Relaxed structures: P-3m1 ZrS2(0001) on P63mc InN(11-20)

6 cells of ZrS2(0001) on 2 of InN(11-20), with [1-100] along [1-100]; the film is strained by +3.7% and −3.7% in the plane and +0.4% along its normal. The learned potential PET-MAD placed the film on the substrate, for up to three pairs of terminations. DFT then relaxed up to 6 Å on each side of the interface, with the rest of the substrate held and the rest of the film rigid, and the same atoms of each slab alone.

The interface (52 In, 52 N, 48 S and 24 Zr atoms), relaxed in r2SCAN+rVV10:
176
Lattice="0 6.1322 0 -11.4461 0 0 0 0 57.6" pbc="T T F"
N -10.735 1.997 6.754
N -5.012 1.997 6.754
N -7.873 4.13 6.757
N -2.15 4.13 6.757
In -8.709 2.245 7.004
In -2.986 2.245 7.004
In -5.847 3.882 7.007
In -0.124 3.882 7.007
In -11.436 0.993 8.507
In -5.713 0.993 8.507
In -8.574 5.137 8.509
In -2.851 5.137 8.509
N -7.876 1.031 8.552
N -2.153 1.031 8.552
N -10.738 5.1 8.552
N -5.014 5.1 8.552
N -10.751 2.032 10.308
N -5.028 2.032 10.308
In -8.581 2.053 10.346
In -2.858 2.053 10.346
In -11.443 4.077 10.347
N -7.89 4.099 10.309
In -5.72 4.077 10.347
N -2.167 4.099 10.309
In -11.435 1.022 12.088
N -7.88 1.022 12.088
In -5.713 1.022 12.088
N -2.157 1.022 12.088
N -10.741 5.11 12.088
In -8.574 5.11 12.088
N -5.018 5.11 12.088
In -2.851 5.11 12.088
N -10.741 2.044 13.858
In -8.574 2.044 13.858
N -5.018 2.044 13.858
In -2.851 2.044 13.858
In -11.435 4.088 13.858
N -7.88 4.088 13.858
In -5.713 4.088 13.858
N -2.157 4.088 13.858
In -11.435 1.022 15.628
N -7.88 1.022 15.628
In -5.713 1.022 15.628
N -2.157 1.022 15.628
N -10.741 5.11 15.628
In -8.574 5.11 15.628
N -5.018 5.11 15.628
In -2.851 5.11 15.628
N -10.741 2.044 17.398
In -8.574 2.044 17.398
N -5.018 2.044 17.398
In -2.851 2.044 17.398
In -11.435 4.088 17.398
N -7.88 4.088 17.398
In -5.713 4.088 17.398
N -2.157 4.088 17.398
In -11.435 1.022 19.168
N -7.88 1.022 19.168
In -5.713 1.022 19.168
N -2.157 1.022 19.168
N -10.741 5.11 19.168
In -8.574 5.11 19.168
N -5.018 5.11 19.168
In -2.851 5.11 19.168
N -10.741 2.044 20.939
In -8.574 2.044 20.939
N -5.018 2.044 20.939
In -2.851 2.044 20.939
In -11.435 4.088 20.939
N -7.88 4.088 20.939
In -5.713 4.088 20.939
N -2.157 4.088 20.939
In -11.435 1.022 22.709
N -7.88 1.022 22.709
In -5.713 1.022 22.709
N -2.157 1.022 22.709
N -10.741 5.11 22.709
In -8.574 5.11 22.709
N -5.018 5.11 22.709
In -2.851 5.11 22.709
N -7.86 4.066 24.425
N -10.754 2.031 24.54
In -8.579 2.047 24.456
N -5.006 2.031 24.464
In -2.84 2.03 24.492
In -5.694 4.073 24.471
N -2.172 4.079 24.455
In -0.021 4.078 24.45
N -7.874 0.975 26.195
N -10.706 5.111 26.209
In -8.55 5.08 26.203
In -5.692 1.012 26.256
N -2.141 0.978 26.264
In -0.005 0.988 26.313
N -5.024 5.11 26.267
In -2.863 5.078 26.272
In -0.04 4.013 27.826
In -8.503 2.076 27.874
In -2.933 2.094 27.946
In -5.837 3.957 27.894
N -2.08 3.989 27.878
N -7.925 4.053 27.902
N -5.013 2.048 27.964
N -10.706 1.925 28.237
S -1.708 1.152 30.16
S -10.709 4.515 30.226
S -8.317 1.161 30.269
Zr -10.755 1.99 30.256
S -6.714 4.338 30.625
S -3.251 4.336 30.585
S -5.006 1.284 30.727
Zr -1.248 5.291 31.9
Zr -8.733 5.304 31.956
Zr -3.118 2.345 32.107
Zr -6.824 2.346 32.165
Zr -4.952 5.416 32.184
S -10.726 0.54 32.657
S -1.058 3.244 33.137
S -8.882 3.265 33.2
S -6.996 0.178 33.492
S -2.943 0.195 33.478
S -4.964 3.275 33.605
S -8.787 1.143 36.375
S -4.971 1.143 36.375
S -1.156 1.143 36.375
S -10.694 4.21 36.375
S -6.879 4.21 36.375
S -3.064 4.21 36.375
Zr -10.694 2.131 37.82
Zr -6.879 2.131 37.82
Zr -3.063 2.131 37.82
Zr -8.786 5.197 37.82
Zr -4.971 5.197 37.82
Zr -1.156 5.197 37.82
S -10.694 0.053 39.264
S -6.879 0.053 39.264
S -3.064 0.053 39.264
S -8.787 3.12 39.264
S -4.971 3.12 39.264
S -1.156 3.12 39.264
S -8.787 1.143 42.254
S -4.971 1.143 42.254
S -1.156 1.143 42.254
S -10.694 4.21 42.254
S -6.879 4.21 42.254
S -3.064 4.21 42.254
Zr -10.694 2.131 43.698
Zr -6.879 2.131 43.698
Zr -3.063 2.131 43.698
Zr -8.786 5.197 43.698
Zr -4.971 5.197 43.698
Zr -1.156 5.197 43.698
S -10.694 0.053 45.142
S -6.879 0.053 45.142
S -3.064 0.053 45.142
S -8.787 3.12 45.142
S -4.971 3.12 45.142
S -1.156 3.12 45.142
S -8.792 1.03 48.058
S -4.976 1.03 48.058
S -1.161 1.03 48.058
S -10.7 4.096 48.058
S -6.884 4.096 48.058
S -3.069 4.096 48.058
Zr -10.7 2.008 49.495
Zr -6.885 2.008 49.495
Zr -3.07 2.008 49.495
Zr -8.793 5.074 49.495
Zr -4.978 5.074 49.495
Zr -1.162 5.074 49.495
S -8.787 3 50.938
S -4.971 3 50.938
S -1.156 3 50.938
S -10.695 6.066 50.938
S -6.879 6.066 50.938
S -3.064 6.066 50.938

The strained slab of P-3m1 ZrS2(0001) alone (48 S and 24 Zr atoms), relaxed in r2SCAN+rVV10:
72
Lattice="0 6.1322 0 -11.4461 0 0 0 0 33.6" pbc="T T F"
S -8.768 1.271 6.616
S -4.953 1.271 6.616
S -1.138 1.271 6.616
S -10.676 4.337 6.616
S -6.861 4.337 6.616
S -3.045 4.337 6.616
Zr -10.673 2.252 8.056
Zr -6.858 2.252 8.056
Zr -3.042 2.252 8.056
Zr -8.765 5.319 8.056
Zr -4.95 5.319 8.056
Zr -1.135 5.319 8.056
S -10.675 0.175 9.494
S -6.859 0.175 9.494
S -3.044 0.175 9.494
S -8.767 3.241 9.494
S -4.952 3.241 9.494
S -1.136 3.241 9.494
S -8.763 1.127 12.421
S -4.948 1.127 12.421
S -1.132 1.127 12.421
S -10.671 4.193 12.421
S -6.856 4.193 12.421
S -3.04 4.193 12.421
Zr -10.67 2.114 13.866
Zr -6.855 2.114 13.866
Zr -3.04 2.114 13.866
Zr -8.763 5.181 13.866
Zr -4.947 5.181 13.866
Zr -1.132 5.181 13.866
S -10.671 0.037 15.31
S -6.855 0.037 15.31
S -3.04 0.037 15.31
S -8.763 3.103 15.31
S -4.948 3.103 15.31
S -1.132 3.103 15.31
S -8.763 1.127 18.3
S -4.948 1.127 18.3
S -1.132 1.127 18.3
S -10.671 4.193 18.3
S -6.856 4.193 18.3
S -3.04 4.193 18.3
Zr -10.67 2.114 19.744
Zr -6.855 2.114 19.744
Zr -3.04 2.114 19.744
Zr -8.763 5.181 19.744
Zr -4.947 5.181 19.744
Zr -1.132 5.181 19.744
S -10.671 0.037 21.188
S -6.855 0.037 21.188
S -3.04 0.037 21.188
S -8.763 3.103 21.188
S -4.948 3.103 21.188
S -1.132 3.103 21.188
S -8.768 1.013 24.104
S -4.953 1.013 24.104
S -1.137 1.013 24.104
S -10.676 4.079 24.104
S -6.86 4.079 24.104
S -3.045 4.079 24.104
Zr -10.677 1.991 25.541
Zr -6.862 1.991 25.541
Zr -3.046 1.991 25.541
Zr -8.769 5.057 25.541
Zr -4.954 5.057 25.541
Zr -1.139 5.057 25.541
S -8.763 2.983 26.984
S -4.948 2.983 26.984
S -1.133 2.983 26.984
S -10.671 6.05 26.984
S -6.856 6.05 26.984
S -3.04 6.05 26.984
